Relaxed structures: amorphous Sn65In21Hf14 oxide

A learned potential made each cell by melting and quenching, and DFT then relaxed it at 0 K.

A cell of the glass, with its volume free (Hf5In8O68Sn23), relaxed in r2SCAN+rVV10:
104
Lattice="11.0041 0 0 0 11.0041 0 0 0 11.0041" pbc="T T T"
O 3.895 1.106 0.146
Sn 4.327 4.875 0.417
Sn 6.733 7.55 0.366
Hf 8.162 1.253 0.943
O 10.792 4.724 0.923
O 6.151 4.189 1.061
Sn 9.851 9.38 1.058
Sn 2.882 7.97 1.421
O 5.838 9.179 1.352
O 6.151 0.842 1.474
O 10.079 2.147 1.538
O 4.24 6.516 1.668
Sn 0.924 1.28 1.821
O 3.614 3.551 1.817
Sn 4.336 1.673 2.022
O 1.326 7.176 2.223
O 0.205 10.406 2.246
O 8.413 10.553 2.208
O 7.076 6.993 2.302
O 2.661 0.565 2.493
O 8.655 4.803 2.717
O 7.944 2.21 2.833
Sn 10.602 4.083 2.792
O 9.661 8.325 2.836
O 1.227 2.931 2.86
Sn 6.546 10.375 2.977
In 6.733 3.992 3.07
O 3.565 8.811 3.097
Sn 8.708 6.65 3.457
In 5.213 7.259 3.5
O 4.78 0.147 3.596
O 5.153 2.564 3.69
O 10.573 5.918 3.932
O 5.316 5.237 3.977
In 3.594 4.033 4.068
Sn 10.469 9.77 4.096
In 1.762 7.146 4.231
O 6.578 8.837 4.261
Hf 2.909 10.475 4.313
O 1.882 5.001 4.514
O 10.197 0.627 4.638
O 1.288 9.222 4.623
Sn 8.614 1.945 4.727
O 10.342 3.323 4.714
O 7.095 0.546 4.784
O 3.706 7.166 5.049
O 1.821 0.944 5.075
O 7.466 3.593 5.188
O 7.672 6.61 5.221
Sn 5.33 1.355 5.454
O 9.485 8.736 5.559
Sn 0.196 4.983 5.695
O 3.99 2.845 5.959
O 4.206 10.65 5.979
Sn 7.487 8.577 6.071
Hf 0.428 1.795 6.192
O 0.854 6.865 6.152
O 9.322 1.957 6.609
Sn 7.694 4.978 6.598
O 9.609 5.668 6.82
Sn 4.244 6.639 6.844
O 5.734 7.92 6.822
O 0.929 3.638 6.958
O 5.723 5.175 7.048
O 6.757 10.158 7.232
O 6.056 1.978 7.303
Sn 10.408 7.642 7.297
O 3.225 5.144 7.535
Sn 4.817 9.598 7.644
Sn 4.667 3.486 7.778
O 1.117 0.989 7.891
O 8.436 7.977 7.884
O 3.354 8.206 7.853
O 0.216 9.254 8.115
O 9.063 10.744 8.121
In 8.006 1.765 8.261
O 7.798 3.998 8.377
O 2.916 2.905 8.78
Hf 1.721 4.668 8.801
O 0.727 6.711 8.802
O 4.148 11.001 8.865
Hf 10.761 0.072 9.124
Sn 7.759 9.65 9.065
O 9.928 1.926 9.178
O 10.807 4.51 9.396
In 1.811 8.517 9.35
O 5.942 8.917 9.537
Sn 2.596 1.114 9.573
O 5.265 3.738 9.691
O 7.179 0.457 10.045
O 1.497 10.516 10.105
Sn 7.095 4.546 10.242
O 2.652 5.272 10.431
O 5.694 6.184 10.366
In 10.41 6.298 10.571
Sn 10.378 3.104 10.696
O 8.303 6.12 10.691
O 3.388 8.731 10.74
In 5.196 10.516 10.765
O 1.166 2.001 10.899
O 8.292 3.03 10.91
O 8.29 8.758 10.861
O 9.733 0.049 10.969
O 0.057 8.218 10.979

A cell of the glass, with its volume free (Hf5In6O63Sn22), relaxed in r2SCAN+rVV10:
96
Lattice="10.6625 0 0 0 10.6625 0 0 0 10.6625" pbc="T T T"
O 4.978 0.758 0.181
O 1.523 2.07 0.21
In 1.944 5.58 0.331
O 0.011 4.68 0.479
O 0.964 7.4 0.457
Sn 5.159 7.511 0.544
O 3.436 4.129 0.555
In 7.619 1.456 0.819
O 9.611 1.801 0.772
O 1.137 10.119 0.819
O 8.827 7.975 1.126
Sn 2.321 8.657 1.317
O 3.465 6.921 1.429
O 8.009 4.789 1.541
Sn 0.503 0.977 1.845
O 3.605 2.071 1.937
O 6.818 10.504 1.9
O 3.827 9.901 2.247
O 6.343 2.369 2.327
O 6.152 7.817 2.274
Sn 5.084 0.811 2.389
Sn 10.003 4.39 2.353
Hf 7.908 8.957 2.446
Sn 3.421 4.041 2.547
O 1.81 5.208 2.614
O 0.603 2.807 2.81
O 9.62 10.43 2.767
O 5.019 5.107 3.071
Sn 6.82 4.118 3.18
O 1.924 8.399 3.328
O 8.672 3.372 3.534
O 10.023 5.977 3.534
O 1.584 0.594 3.725
O 7.241 5.957 3.883
Sn 3.099 9.886 4.125
Hf 5.459 7.026 4.207
O 3.184 3.166 4.321
In 1.446 6.491 4.271
O 8.389 8.615 4.35
O 4.61 0.842 4.454
O 5.052 9.007 4.56
Sn 1.285 2.44 4.73
Sn 9.524 10.429 4.757
O 7.723 0.615 4.921
O 6.258 3.328 5.043
Hf 8.73 6.623 5.054
O 3.635 6.863 5.071
O 10.204 1.639 5.291
O 1.109 4.417 5.341
O 10.62 7.53 5.387
In 8.326 2.684 5.492
Sn 4.485 2.583 5.727
In 6.089 10.346 5.829
O 6.539 7.207 5.924
O 2.642 9.657 6.023
O 8.813 4.736 6.067
O 2.338 1.82 6.433
O 10.285 9.968 6.578
O 3.889 4.265 6.757
O 1.834 6.677 6.834
Sn 3.434 7.919 6.894
O 5.503 1.41 7.037
Sn 1.929 4.687 7.145
O 8.789 7.109 7.112
Sn 0.139 8.016 7.321
O 7.523 9.569 7.269
O 8.255 1.929 7.439
O 4.966 9.265 7.481
Sn 1.74 0.229 7.606
Hf 6.864 7.751 7.846
Sn 9.316 5.151 7.925
O 0.325 3.875 7.969
O 4.834 6.841 7.974
Sn 8.946 0.096 8.164
O 6.601 4.463 8.213
O 1.781 8.907 8.16
Sn 6.577 2.371 8.521
O 0.092 0.986 8.576
Sn 4.647 4.939 8.618
O 0.04 6.455 8.732
O 9.689 8.986 8.939
O 3.195 0.601 8.959
O 4.544 2.953 8.985
O 2.675 5.171 8.992
O 8.819 3.849 9.333
O 8.106 6.495 9.429
Sn 4.812 10.052 9.371
O 7.404 0.611 9.47
In 10.6 2.82 9.801
O 6.248 8.582 9.802
Sn 9.839 7.494 10.248
Sn 7.36 4.825 10.347
O 5.542 5.716 10.414
O 3.704 8.735 10.38
Hf 3.464 2.152 10.508
O 6.639 2.969 10.462

A cell of the glass, with its volume free (Hf5In8O68Sn23), relaxed in r2SCAN+rVV10:
104
Lattice="10.8519 0 0 0 10.8519 0 0 0 10.8519" pbc="T T T"
Sn 10.438 0.241 0.319
O 0.829 1.829 0.444
O 1.817 6.887 0.424
In 4.736 10.608 0.447
O 6.921 2.799 0.591
O 3.842 2.092 0.659
O 5.736 7.266 0.692
O 3.688 8.681 0.713
O 8.055 9.078 0.708
O 0.418 9.405 0.894
Sn 7.58 7.086 1.215
In 3.88 6.538 1.257
O 10.077 3.836 1.4
O 9.033 0.837 1.652
O 9.54 7.102 1.74
O 2.81 0.013 1.763
Sn 8.13 3.418 1.937
Hf 2.183 9.006 1.866
Sn 2.312 1.899 1.963
O 6.002 0.174 2.087
O 7.432 5.354 2.263
O 1.889 3.865 2.477
Sn 7.952 10.185 2.456
O 4.312 5.149 2.781
O 7.007 8.443 2.981
O 6.408 3.129 3.116
O 1.128 7.753 3.19
O 0.644 1.589 3.318
Sn 0.043 3.645 3.32
O 3.639 8.21 3.283
O 9.792 9.686 3.474
Hf 5.662 1.37 3.667
O 3.592 2.098 3.673
O 9.034 3.073 3.743
Sn 10.054 7.541 3.65
Sn 6.1 5.013 3.795
O 10.506 5.536 4.017
Sn 3.129 4.184 4.14
O 7.266 0.101 4.22
Sn 5.381 8.718 4.248
O 1.788 10.061 4.383
O 4.606 10.624 4.54
O 5.802 6.801 4.629
Sn 10.768 0.19 4.726
Sn 2.269 7.999 4.878
O 7.63 5.105 5.108
O 2.654 5.982 5.078
O 1.372 3.697 5.162
O 4.819 4.297 5.335
O 8.955 7.837 5.266
Sn 2.977 0.536 5.442
O 6.468 2.041 5.524
O 9.262 1.197 5.747
In 8.346 3.249 5.834
O 0.598 7.557 5.931
In 0.353 5.48 6.007
Sn 7.348 6.912 6.046
O 3.96 8.198 5.95
O 6.471 8.955 6.005
O 1.215 1.295 6.193
Sn 7.33 0.126 6.28
O 3.655 2.187 6.352
O 10.736 10.036 6.508
In 4.038 5.933 6.72
O 9.747 4.332 6.949
O 2.928 10.162 7.066
O 5.556 0.167 7.249
Hf 5.53 2.861 7.202
Sn 1.91 2.991 7.233
O 5.872 6.658 7.368
Hf 10.13 8.378 7.437
O 1.718 5.03 7.54
O 8.766 6.785 7.53
O 7.061 4.193 7.638
Hf 4.822 9.199 7.629
O 8.445 9.871 7.601
O 7.774 1.675 7.737
In 10.012 0.876 7.795
O 4.077 4.145 7.956
O 0.281 2.575 8.445
Sn 8.694 5.065 8.63
O 3.633 7.044 8.568
O 0.779 7.662 8.678
Sn 2.339 0.092 8.778
O 2.78 2.002 8.839
O 6.167 8.593 9.027
O 5.512 2.443 9.177
Sn 1.963 6.159 9.293
O 0.503 10.664 9.269
O 9.463 8.564 9.44
O 3.954 10.106 9.415
In 5.7 6.54 9.492
Sn 7.776 9.606 9.583
O 8.94 3.36 9.746
O 10.526 5.49 9.737
O 9.034 0.572 9.78
Sn 7.4 1.943 9.754
Sn 3.896 3.373 9.974
O 7.716 6.104 10.143
O 6.522 0.173 10.214
O 1.997 4.258 10.186
Sn 0.075 3.543 10.306
O 4.457 5.184 10.564
In 10.636 7.517 10.774

A cell of the glass, with its volume free (Hf4In8O66Sn23), relaxed in r2SCAN+rVV10:
101
Lattice="10.8654 0 0 0 10.8654 0 0 0 10.8654" pbc="T T T"
Sn 5.267 1.661 0.057
Hf 0.15 2.587 0.056
O 2.999 10.275 0.175
O 5.77 3.67 0.308
O 7.757 5.81 0.394
O 7.327 1.571 0.501
Hf 10.32 10.095 0.486
O 5.712 10.539 0.648
O 1.754 3.686 0.826
O 9.495 8.28 0.882
O 1.727 6.513 0.994
O 0.748 0.93 1.203
In 7.722 3.529 1.206
O 3.663 1.855 1.321
O 4.205 8.363 1.45
O 0.985 9.364 1.733
O 9.842 3.011 1.799
Sn 3.611 6.546 1.909
Sn 2.469 0.079 1.96
O 9.983 6.044 1.971
O 9.417 10.754 2.222
In 7.936 6.77 2.285
Sn 0.416 7.521 2.263
O 5.739 6.32 2.403
Sn 2.717 3.169 2.589
In 5.522 9.481 2.648
O 6.256 2.856 2.92
O 3.816 4.806 2.929
O 7.385 8.58 2.875
O 7.94 4.776 3.019
O 4.063 0.053 3.193
Sn 10.075 4.502 3.231
In 10.473 1.397 3.254
O 2.177 7.284 3.389
O 6.81 0.091 3.505
O 1.724 1.507 3.451
O 1.212 4.14 3.498
Sn 5.814 4.697 3.524
O 9.993 8.422 3.915
Sn 8.537 9.919 3.857
Sn 5.622 1.456 4.202
O 3.91 2.542 4.297
O 4.662 8.365 4.291
O 10.756 5.968 4.439
O 9.707 3.051 4.549
O 1.938 10.206 4.635
O 9.438 0.548 4.949
Sn 2.586 8.399 4.996
Hf 2.744 1.051 5.344
O 8.094 6.503 5.38
O 5.742 4.73 5.49
In 1.323 4.977 5.534
Sn 9.895 7.284 5.622
O 4.744 0.161 5.69
O 7.588 9.404 5.68
O 6.786 1.846 5.91
O 1.765 2.958 5.975
Sn 5.533 9.082 5.952
O 3.092 5.881 6.114
Hf 8.834 2.249 6.176
O 1.001 7.889 6.236
O 3.601 8.78 6.627
In 4.075 4.18 6.807
Sn 6.964 5.718 6.822
O 3.999 2.193 6.87
O 5.924 7.461 7.031
O 8.178 4.028 7.056
O 10.685 5.787 7.087
O 1.983 0.581 7.282
O 9.61 8.401 7.296
Sn 5.485 1.108 7.511
O 10.344 2.848 7.565
Sn 8.179 9.731 7.621
O 8.624 0.803 7.735
In 3.914 7.086 7.832
O 6.18 10.087 7.782
Sn 1.473 2.556 7.922
O 5.293 5.282 8.154
Sn 0.497 7.733 8.289
Sn 9.618 4.745 8.486
O 2.771 3.981 8.586
O 7.919 6.043 8.622
O 2.098 6.67 8.836
O 6.408 2.157 8.923
O 3.652 8.888 9.011
Sn 2.411 10.636 9.149
O 4.299 0.781 9.244
O 0.711 9.458 9.4
Sn 8.203 1.628 9.564
O 0.418 4.217 9.622
O 10.197 6.684 9.563
O 8.537 9.412 9.579
O 1.467 1.579 9.65
O 8.973 3.433 10.035
Sn 8.392 7.451 10.133
Sn 2.11 5.179 10.231
In 5.902 5.501 10.18
O 6.244 7.709 10.192
O 9.853 0.923 10.333
Sn 4.797 9.112 10.544
O 3.946 5.815 10.858

A cell of the glass, with its volume free (Hf5In6O63Sn22), relaxed in r2SCAN+rVV10:
96
Lattice="10.5607 0 0 0 10.5607 0 0 0 10.5607" pbc="T T T"
O 4.834 1.925 0.033
Sn 8.269 3.722 0.08
In 4.057 3.802 0.421
O 6.514 4.824 0.355
O 9.267 5.432 0.541
Hf 8.834 7.53 0.561
O 2.105 8.446 0.592
O 10.208 9.446 0.72
O 7.781 9.438 0.807
O 1.941 5.645 1.032
Sn 9.027 0.544 1.118
Sn 3.766 0.585 1.111
O 10.295 2.102 1.122
O 2.513 2.445 1.289
Hf 3.506 7.143 1.318
O 7.082 7.143 1.681
O 4.413 5.384 1.771
O 5.49 0.247 2.231
O 7.724 3.57 2.282
O 10.123 7.351 2.284
Sn 6.414 5.27 2.401
Hf 1.007 9.044 2.351
Hf 6.643 9.046 2.388
O 4.733 8.229 2.564
O 5.129 3.122 2.7
O 2.806 10.126 2.702
O 0.062 0.254 2.814
O 10.515 4.141 2.781
Sn 0.942 5.83 2.784
O 7.99 0.688 2.921
In 0.991 2.263 2.981
O 2.16 7.479 2.965
Sn 6.319 1.699 3.43
O 8.118 8.888 3.701
O 8.007 5.76 3.768
Sn 8.861 3.9 4.024
O 2.688 2.215 4.078
Sn 3.861 3.782 4.119
O 2.372 5.093 4.115
O 5.244 5.368 4.241
Sn 3.978 9.256 4.237
O 9.882 2.219 4.404
Sn 9.135 7.37 4.428
Sn 9.496 0.199 4.513
O 0.097 8.896 4.472
O 0.061 6.037 4.649
O 5.301 0.524 4.795
O 7.106 2.93 4.823
O 5.722 8.339 5.04
O 3.226 7.612 5.364
O 2.987 10.305 5.626
Sn 1.771 6.025 5.828
O 8.105 0.028 5.919
Sn 5.001 6.572 5.873
O 4.354 3.198 5.988
O 8.832 4.434 6.031
O 0.146 0.452 6.22
O 8.352 7.627 6.312
In 1.344 9.301 6.367
Sn 4.271 1.134 6.477
O 1.4 4.061 6.666
In 6.77 9.193 6.699
Sn 7.083 3.445 6.827
O 0.768 7.361 6.833
O 6.222 5.299 6.94
O 3.434 5.631 6.902
O 8.764 2.272 7.412
Sn 10.133 3.698 7.383
O 5.952 1.967 7.549
O 5.021 10.127 7.614
Sn 9.247 0.372 7.669
Sn 3.25 3.763 7.728
O 5.513 7.529 7.716
O 2.995 1.795 7.876
Sn 9.498 7.274 7.925
O 10.162 9.158 8.052
O 10.225 5.488 8.168
O 2.395 8.99 8.312
O 7.604 10.12 8.511
O 7.567 4.239 8.734
Sn 4.273 8.704 8.872
O 4.647 4.43 9.037
Hf 6.175 5.808 8.999
O 10.558 0.699 9.237
O 7.896 7.112 9.278
In 6.16 0.85 9.364
O 10.184 3.368 9.481
O 2.153 3.82 9.531
Sn 0.956 9.347 9.676
O 10.548 7.421 9.823
In 0.586 5.335 10.046
O 4.538 7.079 10.084
Sn 1.154 2.106 10.193
O 4.859 9.862 10.389
O 2.113 0.335 10.499
O 7.807 1.727 10.547

A cell of the glass, with its volume free (Hf5In8O66Sn22), relaxed in r2SCAN+rVV10:
101
Lattice="10.8193 0 0 0 10.8193 0 0 0 10.8193" pbc="T T T"
O 9.372 4.62 0.072
O 2.448 8.356 0.309
O 10.294 2.412 0.47
O 7.362 2.838 0.573
O 4.411 6.284 0.55
O 10.731 7.511 0.569
Sn 5.74 1.623 0.729
O 2.035 5.319 0.901
O 9.52 10.469 1.049
O 4.092 0.427 1.082
Sn 0.399 0.834 1.173
Sn 7.838 4.551 1.531
O 1.702 2.449 1.628
In 0.326 4.086 1.577
O 8.621 6.464 1.732
Sn 3.007 7.073 1.828
O 6.021 8.092 1.835
O 4.742 2.883 2.081
O 6.415 0.377 2.203
O 1.761 10.587 2.214
In 10.172 8.165 2.502
Sn 3.115 1.52 2.605
O 9.277 3.862 2.728
In 8.327 0.332 2.834
O 10.186 1.193 2.97
O 6.544 5.064 3.025
O 1.412 7.486 3.013
O 3.661 8.652 2.985
O 8.329 9.106 3.158
Hf 5.513 9.523 3.228
In 7.417 7.147 3.32
O 3.658 5.723 3.446
O 0.863 4.824 3.53
Sn 4.902 4.083 3.719
O 4.004 0.185 3.78
O 3.215 2.92 4.134
Hf 2.16 9.616 4.118
O 9.455 6.869 4.18
O 0.042 9.366 4.343
In 9.847 4.734 4.5
Sn 1.968 6.065 4.586
O 5.932 7.799 4.565
O 1.586 0.896 4.674
Sn 10.412 1.149 4.933
O 6.288 10.395 4.862
O 8.378 1.356 4.981
O 5.78 2.823 4.984
O 2.066 7.871 5.417
O 0.155 2.996 5.497
In 4.795 0.856 5.687
Sn 2.083 2.604 5.802
Sn 10.166 8.031 5.778
O 3.093 10.111 5.928
O 2.462 4.681 6.059
O 0.131 6.093 6.132
O 8.788 4.365 6.197
O 8.169 8.267 6.194
In 7.859 10.417 6.248
In 7.315 2.923 6.361
O 4.195 6.825 6.468
O 9.995 10.816 6.531
Sn 6.205 7.432 6.556
O 6.344 5.354 6.658
O 3.75 2.386 6.94
O 6.375 1.025 7.147
Sn 3.133 8.507 7.107
O 5.161 9.16 7.214
O 0.402 8.669 7.356
O 1.441 1.457 7.565
Sn 3.451 5.369 7.642
Sn 10.08 5.092 7.651
Hf 0.348 10.649 8.179
O 7.709 9.754 8.308
O 10.43 3.394 8.474
O 8.548 6.077 8.507
O 2.586 6.976 8.468
O 7.486 3.313 8.553
Sn 6.739 5.203 8.644
Sn 5.864 10.445 8.638
O 6.065 7.134 8.681
O 2.214 9.498 8.717
Sn 2.89 2.061 8.834
O 4.092 0.48 9.01
O 2.382 4.062 8.985
O 4.787 4.784 8.99
O 9.533 0.88 9.157
O 0.032 6.252 9.182
Hf 1.041 7.878 9.619
O 10.468 9.365 9.623
Sn 9.068 2.778 9.775
O 4.993 9.193 10.113
Sn 8.614 10.125 10.094
O 6.824 0.508 10.228
O 1.617 0.667 10.205
O 4.174 2.665 10.419
Hf 9.158 6.614 10.474
Sn 3.202 10.122 10.494
O 7.928 8.286 10.578
Sn 3.559 4.552 10.666
O 6.998 5.681 10.703
Sn 5.996 7.555 10.72
